Relaxed structures from a DFT study of one Ni atom on free-standing pristine monolayer 1H-WSe2, at 6% biaxial tension

They can include metastable forms and reference structures, such as a clean host or a free molecule. Learned potentials proposed many of the starting structures, and made any amorphous part.

A slab (NiSe54W27, net moment 2 μB), relaxed in r2SCAN+rVV10:
82
Lattice="15.7371 9.0858 0 -15.7371 9.0858 0 0 0 17" pbc="T T F"
Se -1.75 1.01 6.497
Se 1.754 1.014 6.472
Se -3.502 4.039 6.467
Se 0.003 4.039 6.466
Se 3.499 4.038 6.465
Se 6.996 4.04 6.464
Se -12.238 7.07 6.466
Se -8.742 7.066 6.46
Se -5.247 7.068 6.46
Se -1.75 7.063 6.464
Se 1.748 7.068 6.46
Se 5.243 7.066 6.46
Se 8.739 7.07 6.466
Se 12.238 7.067 6.496
Se -10.492 10.098 6.465
Se -6.997 10.094 6.46
Se -3.497 10.093 6.464
Se -0.002 10.093 6.465
Se 3.498 10.094 6.46
Se 6.992 10.098 6.465
Se 10.483 10.1 6.472
Se -5.245 13.12 6.466
Se -1.749 13.116 6.472
Se 1.746 13.12 6.466
Se 5.241 13.126 6.464
Se 8.739 13.124 6.465
Se 0 16.152 6.496
W 0.025 2.031 8.077
W 3.502 2.022 8.072
W -8.746 5.05 8.064
W -1.75 5.047 8.067
W 5.246 5.05 8.064
W 8.743 5.048 8.067
W -5.25 5.054 8.064
W 1.751 5.054 8.064
W -13.966 8.093 8.077
W -10.485 8.076 8.064
W -6.995 8.077 8.062
W -3.499 8.074 8.063
W 0 8.074 8.063
W 3.496 8.076 8.062
W 6.986 8.076 8.064
W 10.467 8.093 8.077
W 13.988 8.076 8.077
W -8.742 11.105 8.063
W -5.251 11.099 8.063
W -1.75 11.099 8.072
W 1.751 11.098 8.064
W 5.242 11.105 8.064
W 8.736 11.108 8.073
W 12.213 11.117 8.078
W -3.496 14.105 8.077
W -0.004 14.105 8.077
W 3.495 14.134 8.068
Se 1.762 1.018 9.682
Se -1.75 1.097 9.726
Se -7 4.045 9.668
Se 3.5 4.045 9.667
Se 6.994 4.038 9.665
Se -3.508 4.054 9.67
Se 0.009 4.053 9.67
Se 12.163 7.022 9.725
Se -12.223 7.068 9.67
Se -8.74 7.067 9.665
Se -5.249 7.071 9.665
Se -1.75 7.067 9.665
Se 1.749 7.07 9.665
Se 5.24 7.067 9.665
Se 8.724 7.067 9.67
Se -10.484 10.096 9.667
Se -6.997 10.092 9.665
Se -3.502 10.089 9.667
Se 0.002 10.088 9.667
Se 3.498 10.091 9.665
Se 6.985 10.096 9.668
Se 10.476 10.103 9.682
Se -5.255 13.108 9.67
Se -1.75 13.107 9.681
Se 1.756 13.107 9.67
Se 5.244 13.124 9.666
Se 0.076 16.107 9.726
Ni -1.749 17.16 10.54

A slab (NiSe54W27), relaxed in r2SCAN+rVV10:
82
Lattice="15.7371 9.0858 0 -15.7371 9.0858 0 0 0 17" pbc="T T F"
Se -1.729 0.997 6.496
Se -6.975 4.028 6.464
Se -3.484 4.03 6.471
Se 0.02 4.026 6.495
Se 3.524 4.03 6.471
Se -8.726 7.056 6.463
Se -5.228 7.054 6.464
Se -1.732 7.055 6.465
Se 1.773 7.055 6.465
Se 5.268 7.054 6.464
Se 8.766 7.056 6.463
Se -13.968 10.083 6.496
Se -10.469 10.086 6.465
Se -6.973 10.082 6.459
Se -3.477 10.085 6.459
Se 0.02 10.079 6.462
Se 3.518 10.085 6.459
Se 7.013 10.083 6.459
Se 10.509 10.086 6.465
Se -8.722 13.114 6.464
Se -5.227 13.11 6.459
Se -1.727 13.11 6.464
Se 1.767 13.11 6.464
Se 5.267 13.111 6.459
Se -3.475 16.137 6.465
Se 0.02 16.132 6.471
Se 3.516 16.137 6.466
W -3.5 2.023 8.076
W 0.02 2.007 8.075
W -8.725 5.036 8.063
W -5.231 5.038 8.071
W -1.754 5.047 8.076
W 1.795 5.047 8.076
W 5.271 5.038 8.071
W -10.472 8.065 8.067
W -6.975 8.066 8.063
W -3.48 8.07 8.063
W 0.02 8.063 8.066
W 3.521 8.07 8.063
W 7.016 8.066 8.062
W 10.513 8.065 8.067
W -12.197 11.109 8.076
W -8.715 11.092 8.063
W -5.226 11.092 8.061
W -1.729 11.09 8.062
W 1.77 11.091 8.062
W 5.266 11.093 8.061
W 8.756 11.092 8.063
W -6.972 14.121 8.062
W -3.481 14.115 8.063
W 0.02 14.115 8.071
W 3.521 14.115 8.063
W -1.726 17.121 8.076
W 1.766 17.121 8.077
Se -3.491 4.034 9.681
Se 3.532 4.034 9.681
Se 0.02 4.112 9.725
Se -8.723 7.055 9.664
Se -5.229 7.061 9.666
Se -1.738 7.07 9.669
Se 1.778 7.07 9.669
Se 5.27 7.061 9.666
Se 8.763 7.055 9.664
Se -13.893 10.04 9.725
Se 13.933 10.04 9.725
Se -10.453 10.084 9.669
Se -6.97 10.083 9.664
Se -3.479 10.086 9.664
Se 0.02 10.083 9.664
Se 3.52 10.086 9.664
Se 7.01 10.083 9.664
Se 10.494 10.084 9.669
Se -8.715 13.112 9.666
Se -5.227 13.108 9.664
Se -1.732 13.105 9.666
Se 1.772 13.105 9.666
Se 5.268 13.108 9.664
Se 8.755 13.112 9.666
Se -3.485 16.124 9.669
Se 0.02 16.124 9.681
Se 3.526 16.124 9.669
Ni 0.02 2.006 10.541

A slab (NiSe54W27, net moment 2 μB), relaxed in r2SCAN+rVV10:
82
Lattice="15.7371 9.0858 0 -15.7371 9.0858 0 0 0 17" pbc="T T F"
Se -6.985 4.032 6.822
Se -3.496 4.039 6.843
Se 3.494 4.039 6.842
Se 6.983 4.032 6.821
Se -0.001 4.106 6.813
Se -12.183 7.033 6.813
Se 12.18 7.033 6.812
Se -8.727 7.06 6.825
Se -5.241 7.068 6.814
Se -1.752 7.085 6.824
Se 1.75 7.085 6.824
Se 5.239 7.068 6.814
Se 8.725 7.06 6.824
Se -10.493 10.093 6.843
Se -6.997 10.09 6.814
Se -3.502 10.099 6.814
Se -0.001 10.107 6.822
Se 3.5 10.1 6.814
Se 6.995 10.09 6.814
Se 10.49 10.093 6.843
Se -5.261 13.113 6.824
Se -1.752 13.125 6.843
Se 1.749 13.125 6.843
Se 5.259 13.113 6.825
Se -1.752 1.011 6.974
Se 1.751 1.011 6.973
Se -0.001 16.149 6.974
W -8.727 5.037 8.424
W 8.725 5.038 8.423
W -5.246 5.061 8.427
W -1.743 5.082 8.44
W 1.741 5.082 8.44
W 5.244 5.061 8.426
W -10.467 8.053 8.44
W -6.981 8.075 8.419
W -3.505 8.089 8.419
W -0.001 8.096 8.423
W 3.502 8.089 8.418
W 6.979 8.075 8.418
W 10.464 8.053 8.44
W -8.733 11.098 8.426
W -5.255 11.093 8.418
W -1.762 11.098 8.427
W 1.759 11.099 8.427
W 5.253 11.093 8.419
W 8.73 11.097 8.427
W -3.531 14.122 8.44
W 3.529 14.122 8.441
W -3.544 2.045 8.467
W 3.542 2.046 8.466
W -0.001 2.225 8.538
W -13.812 7.974 8.539
W 13.809 7.973 8.538
W -0.002 14.08 8.467
Ni -0.002 0 9.325
Se -6.99 4.035 10.027
Se 6.988 4.035 10.026
Se -3.513 4.079 10.043
Se 3.512 4.079 10.043
Se -8.706 7.054 10.027
Se -5.242 7.076 10.026
Se -1.758 7.105 10.027
Se 1.756 7.105 10.027
Se 5.24 7.076 10.025
Se 8.704 7.054 10.026
Se -10.449 10.088 10.043
Se -6.989 10.087 10.025
Se -3.509 10.094 10.026
Se -0.001 10.101 10.027
Se 3.507 10.094 10.026
Se 6.987 10.086 10.026
Se 10.447 10.088 10.043
Se -5.276 13.098 10.026
Se -1.778 13.09 10.043
Se 1.775 13.09 10.044
Se 5.274 13.097 10.027
Se -0.001 4.19 10.106
Se -12.11 6.991 10.107
Se 12.108 6.991 10.106
Se -1.89 1.089 10.188
Se 1.888 1.091 10.187
Se -0.002 15.991 10.188

A slab (NiSe54W27, net moment 2 μB), relaxed in r2SCAN+rVV10:
82
Lattice="15.7371 9.0858 0 -15.7371 9.0858 0 0 0 17" pbc="T T F"
Se -3.45 4.204 6.823
Se 8.497 6.922 6.816
Se -1.701 1.129 6.894
Se 3.486 4.038 6.898
Se 0.046 4.12 6.877
Se 11.953 6.95 6.874
Se -12.09 7.017 6.873
Se -8.665 7.013 6.889
Se 5.178 7.047 6.896
Se -5.21 7.083 6.899
Se -1.711 7.13 6.899
Se 1.747 7.111 6.888
Se -10.468 10.043 6.898
Se -7 10.049 6.89
Se 10.622 9.991 6.949
Se -13.91 10.109 6.905
Se -3.482 10.118 6.898
Se 0.016 10.148 6.9
Se 3.531 10.098 6.894
Se 7.036 10.067 6.899
Se -8.819 13.043 6.891
Se -5.35 13.042 6.89
Se 1.841 13.105 6.893
Se 5.326 13.086 6.9
Se 8.814 13.065 6.902
Se -1.738 13.189 6.923
Se 0.216 16.117 6.911
W 0.101 2.151 8.5
W -3.407 2.346 8.5
W -8.659 5.006 8.5
W 5.208 5.022 8.5
W -5.192 5.062 8.5
W -1.711 5.111 8.5
W 1.757 5.103 8.5
W 10.113 7.799 8.5
W -13.768 8.039 8.5
W -10.396 8.016 8.5
W 6.923 8.032 8.5
W -6.964 8.052 8.5
W -3.468 8.11 8.5
W 0.027 8.132 8.5
W 3.477 8.09 8.5
W 12.534 8.82 8.5
W -8.75 11.043 8.5
W 8.805 11.043 8.5
W -12.197 11.099 8.5
W -5.276 11.056 8.5
W -1.742 11.148 8.5
W 1.798 11.11 8.5
W 5.296 11.073 8.5
W -3.64 14.038 8.5
W -7.117 14.059 8.5
W 0.12 14.107 8.5
W 3.595 14.111 8.5
Ni -0.66 17.692 8.5
Se -1.701 1.129 10.106
Se 3.486 4.038 10.102
Se 0.046 4.12 10.123
Se -12.09 7.017 10.127
Se -8.665 7.013 10.111
Se 5.178 7.047 10.105
Se 11.953 6.95 10.126
Se -5.21 7.083 10.101
Se -1.711 7.13 10.101
Se 1.747 7.111 10.113
Se -10.468 10.043 10.103
Se -7 10.049 10.111
Se 10.622 9.991 10.051
Se -13.91 10.109 10.095
Se -3.482 10.118 10.102
Se 0.016 10.148 10.1
Se 3.531 10.098 10.106
Se 7.036 10.067 10.101
Se -8.819 13.043 10.109
Se -5.35 13.042 10.111
Se 1.841 13.105 10.107
Se 5.326 13.086 10.1
Se 8.814 13.065 10.098
Se -1.738 13.189 10.077
Se 0.216 16.117 10.089
Se -3.45 4.204 10.177
Se 8.498 6.922 10.184
